Relaxed surfaces of Ba2Te3Se3 (Cm)

Miller indices refer to the conventional cell with roughly a = 10.6 Å, b = 10.6 Å, c = 4.4 Å, beta = 90.0°. A slab's termination, or an adsorbate's site, needn't be the most stable one. Unless it was free, the lattice is the bulk crystal's, which may come from another functional.

A (20-1) slab (8 Ba, 12 Se and 12 Te atoms), relaxed in r2SCAN with the first 12 atoms held:
32
Lattice="8.86 0 0 2.0875 8.6106 0 0 0 28.4317" pbc="T T F"
Ba 5.619 0.732 12.532
Ba 2.035 5.289 12.532
Se 7.898 3.513 12.564
Se 5.275 6.848 12.564
Te 7.268 5.716 13.742
Se 10.65 8.377 13.833
Te 4.532 3.565 14.599
Te 2.341 1.841 14.651
Ba 7.73 2.392 15.881
Se 10.008 5.173 15.913
Ba 4.145 6.949 15.881
Se 7.385 8.508 15.913
Te 0.313 0.246 7.819
Te 9.097 7.155 7.932
Se 5.731 1.829 9.234
Se 3.128 5.139 9.234
Ba 8.612 3.426 9.358
Ba 5.358 7.563 9.358
Te 5.06 3.98 10.438
Se 8.446 6.643 10.358
Te 2.391 1.881 11.152
Te 0.204 0.16 11.291
Te 9.403 7.396 17.119
Se 1.783 1.402 17.151
Te 4.494 3.535 18.212
Te 6.682 5.255 18.153
Ba 4.15 0.115 19.103
Se 7.353 1.501 19.134
Ba 1.09 4.006 19.103
Se 3.191 6.792 19.134
Te 0.277 0.218 20.431
Se 3.771 2.966 20.588
